Relaxed structures from a DFT study of CH3CC adsorbed on Ni/Si-terminated NiSi(111)

They can include metastable forms and reference structures, such as a clean host or a free molecule. Learned potentials proposed many of the starting structures, and made any amorphous part.

A slab (C3H3Ni42Si48), relaxed in rev-vdW-DF2 with the first 51 atoms held:
96
Lattice="12.2077 0 0 -3.6401 9.4845 0 0 0 25" pbc="T T F"
Si 10.925 0.632 6
Si 5.643 3.794 6
Si 0.36 6.955 6
Ni 10.224 2.833 6.214
Ni 4.942 5.995 6.214
Ni -0.341 9.156 6.214
Si 5.426 0.475 6.349
Si 0.144 3.637 6.349
Si 7.069 6.798 6.349
Si 1.746 1.488 6.425
Si 8.671 4.65 6.425
Si 3.389 7.811 6.425
Ni 3.874 2.291 6.56
Ni -1.409 5.453 6.56
Ni 5.516 8.614 6.56
Si 8.455 1.331 6.774
Si 3.172 4.492 6.774
Si -2.11 7.654 6.774
Ni 6.365 2.25 7.511
Ni 1.083 5.412 7.511
Ni 8.008 8.573 7.511
Ni -0.119 1.743 7.78
Ni 6.806 4.905 7.78
Ni 1.523 8.066 7.78
Si 9.998 2.662 8.517
Si 4.716 5.824 8.517
Si -0.567 8.985 8.517
Ni 2.372 1.702 8.731
Ni 9.297 4.863 8.731
Ni 4.015 8.025 8.731
Si 6.102 0.357 8.942
Si 4.499 2.505 8.866
Si 0.82 3.518 8.942
Si -0.783 5.667 8.866
Si 7.745 6.68 8.942
Si 6.142 8.828 8.866
Ni 8.229 1.16 9.077
Ni 2.947 4.321 9.077
Ni -2.336 7.483 9.077
Si 0.603 0.2 9.291
Si 7.528 3.361 9.291
Si 2.246 6.522 9.291
Ni 10.721 1.119 10.028
Ni 5.438 4.28 10.028
Ni 0.156 7.441 10.028
Ni 4.236 0.612 10.296
Ni -1.046 3.773 10.296
Ni 5.879 6.934 10.296
Si 2.147 1.531 11.033
Si 9.072 4.692 11.033
Si 3.789 7.854 11.033
Ni 6.723 0.556 11.207
Ni 1.443 3.699 11.221
Si 8.867 1.288 11.437
Si 3.58 4.479 11.421
Ni 8.323 6.89 11.369
Si -1.732 7.661 11.397
Si 5.163 2.354 11.503
Si -0.095 5.526 11.462
Si 6.841 8.713 11.514
Ni 0.418 0.034 11.584
Ni 7.308 3.143 11.576
Ni 2.028 6.315 11.575
Si -0.336 2.226 11.775
Si 6.594 5.344 11.781
Si 1.364 8.546 11.775
Ni 9.752 3.098 12.515
Ni 4.473 6.278 12.523
Ni -0.741 9.467 12.49
Ni -1.988 5.706 12.787
Ni 3.268 2.605 12.886
Ni 4.956 8.92 12.902
Si 6.544 0.249 13.617
Si 1.236 3.486 13.603
Ni 7.811 8.566 13.641
Ni 5.693 2.473 13.732
Ni 0.409 5.677 13.721
Si 2.555 6.334 13.949
Si -1.076 7.537 13.88
Si 1.185 0.551 13.964
Ni -0.573 1.926 13.959
Si 7.833 3.141 13.953
Ni 6.399 4.937 13.99
Si 5.994 7.176 13.974
Ni 1.131 8.161 13.958
Si 9.484 1.239 14.081
Si 4.188 4.392 14.065
Si 8.36 6.144 14.082
Si -1.166 4.101 14.242
Si 4.172 0.859 14.286
C -2.535 8.356 14.792
C 8.599 7.605 15.313
C 7.915 7.86 16.628
H 6.954 7.329 16.706
H 7.739 8.937 16.785
H 8.566 7.502 17.443

A slab (C3H3Ni42Si48), relaxed in rev-vdW-DF2 with the first 51 atoms held:
96
Lattice="12.2077 0 0 -3.6401 9.4845 0 0 0 25" pbc="T T F"
Si 10.925 0.632 6
Si 5.643 3.794 6
Si 0.36 6.955 6
Ni 10.224 2.833 6.214
Ni 4.942 5.995 6.214
Ni -0.341 9.156 6.214
Si 5.426 0.475 6.349
Si 0.144 3.637 6.349
Si 7.069 6.798 6.349
Si 1.746 1.488 6.425
Si 8.671 4.65 6.425
Si 3.389 7.811 6.425
Ni 3.874 2.291 6.56
Ni -1.409 5.453 6.56
Ni 5.516 8.614 6.56
Si 8.455 1.331 6.774
Si 3.172 4.492 6.774
Si -2.11 7.654 6.774
Ni 6.365 2.25 7.511
Ni 1.083 5.412 7.511
Ni 8.008 8.573 7.511
Ni -0.119 1.743 7.78
Ni 6.806 4.905 7.78
Ni 1.523 8.066 7.78
Si 9.998 2.662 8.517
Si 4.716 5.824 8.517
Si -0.567 8.985 8.517
Ni 2.372 1.702 8.731
Ni 9.297 4.863 8.731
Ni 4.015 8.025 8.731
Si 6.102 0.357 8.942
Si 4.499 2.505 8.866
Si 0.82 3.518 8.942
Si -0.783 5.667 8.866
Si 7.745 6.68 8.942
Si 6.142 8.828 8.866
Ni 8.229 1.16 9.077
Ni 2.947 4.321 9.077
Ni -2.336 7.483 9.077
Si 0.603 0.2 9.291
Si 7.528 3.361 9.291
Si 2.246 6.522 9.291
Ni 10.721 1.119 10.028
Ni 5.438 4.28 10.028
Ni 0.156 7.441 10.028
Ni 4.236 0.612 10.296
Ni -1.046 3.773 10.296
Ni 5.879 6.934 10.296
Si 2.147 1.531 11.033
Si 9.072 4.692 11.033
Si 3.789 7.854 11.033
Ni 1.442 3.719 11.216
Ni 6.703 0.567 11.316
Ni 8.345 6.889 11.3
Si 8.855 1.377 11.406
Si 3.582 4.536 11.418
Si -1.699 7.655 11.418
Si 6.85 8.716 11.381
Si 5.148 2.383 11.492
Ni 7.301 3.155 11.546
Si -0.111 5.523 11.504
Ni 0.421 0.015 11.573
Ni 2.019 6.33 11.565
Si -0.321 2.234 11.8
Si 6.581 5.363 11.818
Si 1.329 8.54 11.803
Ni -0.767 9.47 12.531
Ni 4.475 6.322 12.59
Ni 9.68 3.106 12.716
Ni 4.982 8.9 12.676
Ni 3.253 2.65 12.853
Ni -2.005 5.755 12.859
Ni 7.498 8.788 13.549
Si 1.243 3.495 13.611
Ni 5.676 2.648 13.721
Ni 0.411 5.732 13.738
Si 8.182 6.536 13.677
Si 6.444 0.46 13.788
Si 0.997 0.1 13.937
Si 7.763 3.523 13.869
Si 2.529 6.471 13.906
Si 9.623 1.05 13.976
Ni -0.485 1.875 13.998
Si 4.121 4.471 14.039
Ni 6.286 5.182 14.047
Si -1.08 7.582 14.026
Ni 1.111 8.275 14.001
Si 4.091 0.998 14.306
Si -1.079 4.094 14.302
Si 5.857 7.408 14.317
C 8.09 0.137 14.641
C 4.687 8.43 15.371
C 3.879 8.007 16.544
H 2.849 8.398 16.506
H 3.865 6.915 16.682
H 4.357 8.442 17.445

A slab (C3H3Ni42Si48), relaxed in rev-vdW-DF2 with the first 51 atoms held:
96
Lattice="12.2077 0 0 -3.6401 9.4845 0 0 0 25" pbc="T T F"
Si 10.925 0.632 6
Si 5.643 3.794 6
Si 0.36 6.955 6
Ni 10.224 2.833 6.214
Ni 4.942 5.995 6.214
Ni -0.341 9.156 6.214
Si 5.426 0.475 6.349
Si 0.144 3.637 6.349
Si 7.069 6.798 6.349
Si 1.746 1.488 6.425
Si 8.671 4.65 6.425
Si 3.389 7.811 6.425
Ni 3.874 2.291 6.56
Ni -1.409 5.453 6.56
Ni 5.516 8.614 6.56
Si 8.455 1.331 6.774
Si 3.172 4.492 6.774
Si -2.11 7.654 6.774
Ni 6.365 2.25 7.511
Ni 1.083 5.412 7.511
Ni 8.008 8.573 7.511
Ni -0.119 1.743 7.78
Ni 6.806 4.905 7.78
Ni 1.523 8.066 7.78
Si 9.998 2.662 8.517
Si 4.716 5.824 8.517
Si -0.567 8.985 8.517
Ni 2.372 1.702 8.731
Ni 9.297 4.863 8.731
Ni 4.015 8.025 8.731
Si 6.102 0.357 8.942
Si 4.499 2.505 8.866
Si 0.82 3.518 8.942
Si -0.783 5.667 8.866
Si 7.745 6.68 8.942
Si 6.142 8.828 8.866
Ni 8.229 1.16 9.077
Ni 2.947 4.321 9.077
Ni -2.336 7.483 9.077
Si 0.603 0.2 9.291
Si 7.528 3.361 9.291
Si 2.246 6.522 9.291
Ni 10.721 1.119 10.028
Ni 5.438 4.28 10.028
Ni 0.156 7.441 10.028
Ni 4.236 0.612 10.296
Ni -1.046 3.773 10.296
Ni 5.879 6.934 10.296
Si 2.147 1.531 11.033
Si 9.072 4.692 11.033
Si 3.789 7.854 11.033
Ni 6.728 0.564 11.214
Ni 1.435 3.732 11.235
Ni 8.368 6.873 11.227
Si 8.856 1.373 11.408
Si 3.578 4.516 11.411
Si -1.702 7.678 11.413
Si 5.174 2.368 11.488
Si -0.108 5.554 11.459
Si 6.819 8.683 11.463
Ni 0.393 -0.001 11.561
Ni 7.31 3.183 11.6
Ni 2.028 6.339 11.581
Si -0.306 2.225 11.809
Si 6.582 5.4 11.796
Si 1.341 8.561 11.795
Ni -0.772 9.474 12.528
Ni 9.759 3.146 12.611
Ni 4.468 6.316 12.558
Ni -2.005 5.803 12.833
Ni 4.919 8.922 12.841
Ni 3.29 2.621 12.851
Si 6.554 0.319 13.626
Si 1.275 3.488 13.621
Si 8.168 6.562 13.62
Ni 5.72 2.556 13.723
Ni 0.469 5.739 13.689
Ni 7.438 8.82 13.694
Si 0.995 0.076 13.928
Si 9.624 1.058 13.93
Ni -0.42 1.882 14.038
Si 7.746 3.486 13.987
Si 4.144 4.418 14.032
Ni 6.298 5.135 14.002
Si 2.586 6.442 13.956
Si -1.059 7.584 14.013
Ni 1.138 8.22 13.985
Si -1.056 4.223 14.228
Si 4.204 0.93 14.253
Si 5.815 7.313 14.276
C 9.227 2.685 14.703
C 10.463 3.041 15.434
C 10.631 2.758 16.893
H 10.368 1.713 17.129
H -0.543 2.94 17.22
H 9.961 3.407 17.486

A slab (C3H3Ni42Si48), relaxed in rev-vdW-DF2 with the first 51 atoms held:
96
Lattice="12.2077 0 0 -3.6401 9.4845 0 0 0 25" pbc="T T F"
Si 10.925 0.632 6
Si 5.643 3.794 6
Si 0.36 6.955 6
Ni 10.224 2.833 6.214
Ni 4.942 5.995 6.214
Ni -0.341 9.156 6.214
Si 5.426 0.475 6.349
Si 0.144 3.637 6.349
Si 7.069 6.798 6.349
Si 1.746 1.488 6.425
Si 8.671 4.65 6.425
Si 3.389 7.811 6.425
Ni 3.874 2.291 6.56
Ni -1.409 5.453 6.56
Ni 5.516 8.614 6.56
Si 8.455 1.331 6.774
Si 3.172 4.492 6.774
Si -2.11 7.654 6.774
Ni 6.365 2.25 7.511
Ni 1.083 5.412 7.511
Ni 8.008 8.573 7.511
Ni -0.119 1.743 7.78
Ni 6.806 4.905 7.78
Ni 1.523 8.066 7.78
Si 9.998 2.662 8.517
Si 4.716 5.824 8.517
Si -0.567 8.985 8.517
Ni 2.372 1.702 8.731
Ni 9.297 4.863 8.731
Ni 4.015 8.025 8.731
Si 6.102 0.357 8.942
Si 4.499 2.505 8.866
Si 0.82 3.518 8.942
Si -0.783 5.667 8.866
Si 7.745 6.68 8.942
Si 6.142 8.828 8.866
Ni 8.229 1.16 9.077
Ni 2.947 4.321 9.077
Ni -2.336 7.483 9.077
Si 0.603 0.2 9.291
Si 7.528 3.361 9.291
Si 2.246 6.522 9.291
Ni 10.721 1.119 10.028
Ni 5.438 4.28 10.028
Ni 0.156 7.441 10.028
Ni 4.236 0.612 10.296
Ni -1.046 3.773 10.296
Ni 5.879 6.934 10.296
Si 2.147 1.531 11.033
Si 9.072 4.692 11.033
Si 3.789 7.854 11.033
Ni 6.718 0.566 11.228
Ni 1.448 3.71 11.218
Ni 8.341 6.899 11.325
Si 8.852 1.35 11.396
Si 3.582 4.502 11.405
Si -0.073 5.532 11.444
Si -1.701 7.675 11.385
Si 6.806 8.717 11.449
Si 5.175 2.374 11.475
Ni 0.392 0.008 11.561
Ni 7.315 3.195 11.639
Ni 2.04 6.327 11.574
Si -0.323 2.22 11.795
Si 6.591 5.378 11.816
Si 1.328 8.546 11.793
Ni 9.763 3.122 12.535
Ni 4.487 6.299 12.565
Ni -0.812 9.449 12.586
Ni -1.963 5.724 12.72
Ni 3.279 2.598 12.848
Ni 4.925 8.943 12.829
Si 6.528 0.262 13.62
Si 1.255 3.464 13.614
Ni 5.691 2.502 13.7
Ni 0.429 5.687 13.693
Ni 7.406 8.913 13.685
Si 0.97 0.288 13.889
Si 2.556 6.382 13.94
Si 8.658 7.039 13.875
Si 9.499 1.21 14.035
Ni -0.552 1.933 14.003
Si 7.862 2.989 14.024
Si 4.119 4.391 14.015
Si -1.063 7.507 13.988
Ni 1.121 8.185 13.992
Ni 6.286 5.037 14.056
Si 5.916 7.284 14.107
Si -1.123 4.118 14.214
Si 4.182 0.909 14.29
C 8.023 5.608 14.782
C 7.819 4.396 15.348
C 7.644 4.066 16.81
H 6.994 3.188 16.936
H 8.628 3.823 17.248
H 7.216 4.915 17.361

A slab (C3H3Ni42Si48), relaxed in rev-vdW-DF2 with the first 51 atoms held:
96
Lattice="12.2077 0 0 -3.6401 9.4845 0 0 0 25" pbc="T T F"
Si 10.925 0.632 6
Si 5.643 3.794 6
Si 0.36 6.955 6
Ni 10.224 2.833 6.214
Ni 4.942 5.995 6.214
Ni -0.341 9.156 6.214
Si 5.426 0.475 6.349
Si 0.144 3.637 6.349
Si 7.069 6.798 6.349
Si 1.746 1.488 6.425
Si 8.671 4.65 6.425
Si 3.389 7.811 6.425
Ni 3.874 2.291 6.56
Ni -1.409 5.453 6.56
Ni 5.516 8.614 6.56
Si 8.455 1.331 6.774
Si 3.172 4.492 6.774
Si -2.11 7.654 6.774
Ni 6.365 2.25 7.511
Ni 1.083 5.412 7.511
Ni 8.008 8.573 7.511
Ni -0.119 1.743 7.78
Ni 6.806 4.905 7.78
Ni 1.523 8.066 7.78
Si 9.998 2.662 8.517
Si 4.716 5.824 8.517
Si -0.567 8.985 8.517
Ni 2.372 1.702 8.731
Ni 9.297 4.863 8.731
Ni 4.015 8.025 8.731
Si 6.102 0.357 8.942
Si 4.499 2.505 8.866
Si 0.82 3.518 8.942
Si -0.783 5.667 8.866
Si 7.745 6.68 8.942
Si 6.142 8.828 8.866
Ni 8.229 1.16 9.077
Ni 2.947 4.321 9.077
Ni -2.336 7.483 9.077
Si 0.603 0.2 9.291
Si 7.528 3.361 9.291
Si 2.246 6.522 9.291
Ni 10.721 1.119 10.028
Ni 5.438 4.28 10.028
Ni 0.156 7.441 10.028
Ni 4.236 0.612 10.296
Ni -1.046 3.773 10.296
Ni 5.879 6.934 10.296
Si 2.147 1.531 11.033
Si 9.072 4.692 11.033
Si 3.789 7.854 11.033
Ni 6.726 0.541 11.221
Ni 8.384 6.888 11.207
Ni 1.423 3.711 11.289
Si 8.861 1.33 11.411
Si 5.204 2.367 11.443
Si 3.567 4.499 11.435
Si -1.698 7.678 11.403
Si -0.108 5.532 11.503
Si 6.811 8.685 11.498
Ni 0.378 0.01 11.58
Ni 7.316 3.171 11.576
Ni 2.029 6.327 11.595
Si -0.345 2.214 11.786
Si 6.635 5.396 11.777
Si 1.301 8.556 11.794
Ni 9.756 3.132 12.523
Ni 4.492 6.288 12.545
Ni -0.818 9.462 12.556
Ni 3.335 2.571 12.778
Ni -1.997 5.796 12.848
Ni 4.91 8.931 12.858
Si 6.528 0.312 13.617
Si 8.192 6.665 13.603
Ni 5.733 2.539 13.699
Ni 7.327 8.881 13.734
Si 1.357 3.105 13.779
Ni 0.397 5.735 13.809
Si 2.616 6.689 13.902
Si 0.889 0.045 13.959
Si 9.454 1.254 14.044
Ni -0.542 1.879 13.996
Si 7.866 3.197 13.955
Si 4.309 4.351 14.006
Ni 6.473 5.044 13.967
Si -1.116 7.597 14.035
Ni 1.059 8.297 14.001
Si -1.149 4.071 14.201
Si 4.164 0.99 14.271
Si 5.837 7.233 14.26
C 1.687 4.694 14.694
C 2.963 5.171 15.149
C 3.257 5.516 16.599
H 4.228 6.024 16.692
H 2.47 6.168 17.009
H 3.291 4.593 17.201
